Relaxed crystal structures

P (R-3m), relaxed in r2SCAN+D4:
{"group": "R-3m", "cell": {"a": 3.452, "c": 9.068}, "sites": [["P", "6c", 0, 0, 0.2296]]}

MoP (P-6m2), relaxed in r2SCAN+D4:
{"group": "P-6m2", "cell": {"a": 3.224, "c": 3.176}, "sites": [["Mo", "1a", 0, 0, 0], ["P", "1d", "1/3", "2/3", 0.5]]}

Mo4P3Te2 (R3m), relaxed in r2SCAN+D4:
{"group": "R3m", "cell": {"a": 3.312, "c": 50.596}, "sites": [["Mo", "3a", 0, 0, 0.0311], ["Mo", "3a", 0, 0, 0.9692], ["Mo", "3a", 0, 0, 0.0923], ["Mo", "3a", 0, 0, 0.908], ["P", "3a", 0, 0, 0.3335], ["P", "3a", 0, 0, 0.3955], ["P", "3a", 0, 0, 0.2715], ["Te", "3a", 0, 0, 0.4633], ["Te", "3a", 0, 0, 0.2037]]}

W4P3Te2 (R3m), relaxed in r2SCAN+D4:
{"group": "R3m", "cell": {"a": 3.31, "c": 50.694}, "sites": [["W", "3a", 0, 0, 0.031], ["W", "3a", 0, 0, 0.9689], ["W", "3a", 0, 0, 0.0921], ["W", "3a", 0, 0, 0.9078], ["P", "3a", 0, 0, 0.3333], ["P", "3a", 0, 0, 0.3955], ["P", "3a", 0, 0, 0.2711], ["Te", "3a", 0, 0, 0.4634], ["Te", "3a", 0, 0, 0.2033]]}

Zr4P3Te2 (P-3m1), relaxed in r2SCAN+D4:
{"group": "P-3m1", "cell": {"a": 3.79, "c": 16.094}, "sites": [["P", "1a", 0, 0, 0], ["Zr", "2d", "1/3", "2/3", 0.0951], ["P", "2d", "1/3", "2/3", 0.8128], ["Zr", "2c", 0, 0, 0.2768], ["Te", "2d", "1/3", "2/3", 0.3951]]}

Mo6P5Te2 (R3m), relaxed in r2SCAN+D4:
{"group": "R3m", "cell": {"a": 3.284, "c": 69.701}, "sites": [["Mo", "3a", 0, 0, 0.0226], ["Mo", "3a", 0, 0, 0.9775], ["Mo", "3a", 0, 0, 0.0677], ["Mo", "3a", 0, 0, 0.9323], ["Mo", "3a", 0, 0, 0.1123], ["Mo", "3a", 0, 0, 0.8877], ["P", "3a", 0, 0, 0.3334], ["P", "3a", 0, 0, 0.3786], ["P", "3a", 0, 0, 0.2881], ["P", "3a", 0, 0, 0.4238], ["P", "3a", 0, 0, 0.243], ["Te", "3a", 0, 0, 0.4732], ["Te", "3a", 0, 0, 0.1935]]}

Mo5P4Te2 (R3m), relaxed in r2SCAN+D4:
{"group": "R3m", "cell": {"a": 3.296, "c": 60.152}, "sites": [["Mo", "3a", 0, 0, 0], ["Mo", "3a", 0, 0, 0.0522], ["Mo", "3a", 0, 0, 0.9478], ["Mo", "3a", 0, 0, 0.1038], ["Mo", "3a", 0, 0, 0.8962], ["P", "3a", 0, 0, 0.3596], ["P", "3a", 0, 0, 0.3071], ["P", "3a", 0, 0, 0.4118], ["P", "3a", 0, 0, 0.2549], ["Te", "3a", 0, 0, 0.4689], ["Te", "3a", 0, 0, 0.1977]]}

Mo3P2Te2 (R3m), relaxed in r2SCAN+D4:
{"group": "R3m", "cell": {"a": 3.347, "c": 40.929}, "sites": [["Mo", "3a", 0, 0, 0], ["Mo", "3a", 0, 0, 0.0751], ["Mo", "3a", 0, 0, 0.9248], ["P", "3a", 0, 0, 0.3713], ["P", "3a", 0, 0, 0.2954], ["Te", "3a", 0, 0, 0.4546], ["Te", "3a", 0, 0, 0.2121]]}

W2Mo2P3Te2 (R3m), relaxed in r2SCAN+D4:
{"group": "R3m", "cell": {"a": 3.315, "c": 50.635}, "sites": [["Mo", "3a", 0, 0, 0.0311], ["Mo", "3a", 0, 0, 0.9693], ["W", "3a", 0, 0, 0.0922], ["W", "3a", 0, 0, 0.9081], ["P", "3a", 0, 0, 0.3335], ["P", "3a", 0, 0, 0.3956], ["P", "3a", 0, 0, 0.2714], ["Te", "3a", 0, 0, 0.4634], ["Te", "3a", 0, 0, 0.2036]]}

Mo4P3Te2 (R3m), relaxed in optB88-vdW:
{"group": "R3m", "cell": {"a": 3.344, "c": 50.793}, "sites": [["Mo", "3a", 0, 0, 0.0313], ["Mo", "3a", 0, 0, 0.9691], ["Mo", "3a", 0, 0, 0.0928], ["Mo", "3a", 0, 0, 0.9076], ["P", "3a", 0, 0, 0.3335], ["P", "3a", 0, 0, 0.3958], ["P", "3a", 0, 0, 0.2712], ["Te", "3a", 0, 0, 0.464], ["Te", "3a", 0, 0, 0.203]]}

Mo4Si2P7 (R3m), relaxed in optB88-vdW:
{"group": "R3m", "cell": {"a": 3.363, "c": 66.893}, "sites": [["Mo", "3a", 0, 0, 0.0235], ["Mo", "3a", 0, 0, 0.9764], ["Mo", "3a", 0, 0, 0.0703], ["Mo", "3a", 0, 0, 0.9296], ["P", "3a", 0, 0, 0.3333], ["P", "3a", 0, 0, 0.3802], ["P", "3a", 0, 0, 0.2864], ["P", "3a", 0, 0, 0.4256], ["P", "3a", 0, 0, 0.241], ["Si", "3a", 0, 0, 0.4594], ["Si", "3a", 0, 0, 0.2072], ["P", "3a", 0, 0, 0.1421], ["P", "3a", 0, 0, 0.8578]]}

Mo4P3Te2 (P63/mmc), relaxed in r2SCAN+D4:
{"group": "P6_3/mmc", "cell": {"a": 3.312, "c": 33.553}, "sites": [["Mo", "4f", "1/3", "2/3", 0.2033], ["Mo", "4f", "1/3", "2/3", 0.1111], ["P", "2d", "1/3", "2/3", 0.75], ["P", "4f", "1/3", "2/3", 0.6565], ["Te", "4f", "1/3", "2/3", 0.5542]]}

Mo4P3Te2 (R-3m), relaxed in r2SCAN+D4:
{"group": "R-3m", "cell": {"a": 3.361, "c": 49.44}, "sites": [["P", "3a", 0, 0, 0], ["P", "6c", 0, 0, 0.0616], ["Te", "6c", 0, 0, 0.13], ["Mo", "6c", 0, 0, 0.3028], ["Mo", "6c", 0, 0, 0.2413]]}
